Relaxed surfaces of Ag3Hg (Amm2)

Miller indices refer to the conventional cell with roughly a = 9.7 Å, b = 8.9 Å, c = 5.1 Å. A slab's termination, or an adsorbate's site, needn't be the most stable one. Unless it was free, the lattice is the bulk crystal's, which may come from another functional.

A (100) slab (9 Ag and 3 Hg atoms), relaxed in RPBE with the first 6 atoms held:
12
Lattice="5.2498 0 0 -2.6249 4.5533 0 0 0 21.8286" pbc="T T F"
Hg 1.787 0 5.588
Ag -0.843 1.512 6.008
Ag 1.782 3.041 6.008
Ag 5.224 0 8.405
Ag 2.66 1.559 8.405
Ag 0.036 2.995 8.405
Hg 1.747 0 10.821
Ag -0.873 1.52 10.887
Ag 1.752 3.033 10.887
Ag 2.626 1.518 13.327
Ag 0.001 3.035 13.327
Hg 0.008 0 13.912

A (100) slab with S added as an adsorbate (27 Ag, 9 Hg and 1 S atoms), relaxed in RPBE with the first 18 atoms held:
37
Lattice="-7.8747 4.5533 0 -7.8747 -4.5533 0 0 0 21.8286" pbc="T T F"
Hg -13.963 0 5.588
Hg -8.713 0 5.588
Hg -3.463 0 5.588
Ag -8.717 -3.041 6.008
Ag -11.342 -1.512 6.008
Ag -6.092 -1.512 6.008
Ag -11.342 1.512 6.008
Ag -6.092 1.512 6.008
Ag -8.717 3.041 6.008
Ag -10.464 -2.995 8.405
Ag -5.214 -2.995 8.405
Ag -7.839 -1.559 8.405
Ag -10.526 0 8.405
Ag -5.276 0 8.405
Ag -0.026 0 8.405
Ag -7.839 1.559 8.405
Ag -10.464 2.995 8.405
Ag -5.214 2.995 8.405
Hg -8.724 -0.022 10.819
Ag -11.368 -1.513 10.872
Ag -6.124 -1.512 10.897
Hg -14.013 0.041 10.872
Hg -3.546 0 10.852
Ag -11.38 1.519 10.923
Ag -6.121 1.522 10.906
Ag -8.751 3.038 10.866
Ag -8.758 -3.033 10.969
Ag -13.114 -1.49 13.329
Ag -2.601 -1.464 13.284
Ag -7.939 -1.429 13.331
Ag -13.082 1.511 13.345
Ag -7.855 1.589 13.28
Ag -10.485 -2.965 13.36
Hg -10.482 0.07 13.873
Hg -7.931 4.465 14.156
Hg -4.964 0.439 14.477
S -6.245 -1.654 15.136

A (100) slab with S added as an adsorbate (27 Ag, 9 Hg and 1 S atoms), relaxed in RPBE with the first 18 atoms held:
37
Lattice="-7.8747 4.5533 0 -7.8747 -4.5533 0 0 0 21.8286" pbc="T T F"
Hg -15.721 0 5.429
Hg -10.471 0 5.429
Hg -5.221 0 5.429
Ag -10.473 -3.029 6.006
Ag -13.098 -1.524 6.006
Ag -7.848 -1.524 6.006
Ag -13.098 1.524 6.006
Ag -7.848 1.524 6.006
Ag -10.473 3.029 6.006
Ag -8.739 -3.017 8.469
Ag -11.364 -1.536 8.469
Ag -6.114 -1.536 8.469
Hg -13.957 0 8.493
Hg -8.707 0 8.493
Hg -3.458 0 8.493
Ag -11.364 1.536 8.469
Ag -6.114 1.536 8.469
Ag -8.739 3.017 8.469
Ag -7.855 -4.541 10.9
Ag -10.491 -0.009 10.893
Ag -5.27 -0.02 10.926
Ag -10.448 2.994 10.947
Ag -10.43 -3.018 10.991
Ag -5.23 -3.019 11.002
Ag -13.091 -1.515 10.98
Ag -7.834 -1.538 11.006
Ag -7.822 1.52 10.981
Ag -11.293 -1.515 13.347
Ag -11.31 1.505 13.316
Ag -8.661 3.064 13.299
Ag -8.778 -3.049 13.397
Ag -6.028 -1.427 13.417
Ag -6.053 1.528 13.357
Hg -3.451 -0.02 13.603
Hg -8.757 0.1 13.808
Hg -13.642 -0.323 14.342
S -7.051 -2.891 15.181

A (100) slab with S added as an adsorbate (27 Ag, 9 Hg and 1 S atoms), relaxed in RPBE with the first 18 atoms held:
37
Lattice="-7.8747 4.5533 0 -7.8747 -4.5533 0 0 0 21.8286" pbc="T T F"
Hg -15.721 0 5.429
Hg -10.471 0 5.429
Hg -5.221 0 5.429
Ag -10.473 -3.029 6.006
Ag -13.098 -1.524 6.006
Ag -7.848 -1.524 6.006
Ag -13.098 1.524 6.006
Ag -7.848 1.524 6.006
Ag -10.473 3.029 6.006
Ag -8.739 -3.017 8.469
Ag -11.364 -1.536 8.469
Ag -6.114 -1.536 8.469
Hg -13.957 0 8.493
Hg -8.707 0 8.493
Hg -3.458 0 8.493
Ag -11.364 1.536 8.469
Ag -6.114 1.536 8.469
Ag -8.739 3.017 8.469
Ag -15.746 0 10.863
Ag -10.511 0 10.868
Ag -5.232 0 10.919
Ag -10.464 -3.036 10.995
Ag -5.21 -2.978 11.002
Ag -7.809 -1.534 11.022
Ag -7.809 1.534 11.022
Ag -10.464 3.036 10.995
Ag -5.21 2.978 11.002
Ag -11.271 -1.499 13.326
Ag -11.271 1.499 13.326
Ag -8.654 -3.062 13.357
Ag -6.047 -1.552 13.439
Ag -6.047 1.552 13.439
Ag -8.654 3.062 13.357
Hg -13.91 0 13.628
Hg -8.749 0 13.726
Hg -2.937 0 14.474
S -5.317 0 15.268

A (100) slab (27 Ag and 9 Hg atoms), relaxed in RPBE with the first 18 atoms held:
36
Lattice="-7.8747 4.5533 0 -7.8747 -4.5533 0 0 0 21.8286" pbc="T T F"
Hg -13.963 0 5.588
Hg -8.713 0 5.588
Hg -3.463 0 5.588
Ag -8.717 -3.041 6.008
Ag -11.342 -1.512 6.008
Ag -6.092 -1.512 6.008
Ag -11.342 1.512 6.008
Ag -6.092 1.512 6.008
Ag -8.717 3.041 6.008
Ag -10.464 -2.995 8.405
Ag -5.214 -2.995 8.405
Ag -7.839 -1.559 8.405
Ag -10.526 0 8.405
Ag -5.276 0 8.405
Ag -0.026 0 8.405
Ag -7.839 1.559 8.405
Ag -10.464 2.995 8.405
Ag -5.214 2.995 8.405
Hg -13.966 0.003 10.823
Hg -8.716 0.003 10.824
Hg -3.465 0.003 10.82
Ag -8.698 -3.026 10.956
Ag -11.324 -1.521 10.954
Ag -6.073 -1.521 10.955
Ag -11.324 1.526 10.955
Ag -6.073 1.526 10.956
Ag -8.698 3.031 10.955
Ag -10.36 -3.026 13.417
Ag -12.983 -1.508 13.417
Ag -7.734 -1.509 13.419
Ag -12.983 1.529 13.419
Ag -7.734 1.529 13.42
Ag -10.36 3.046 13.417
Hg -15.521 0.01 14.06
Hg -10.271 0.01 14.062
Hg -5.025 0.008 14.051
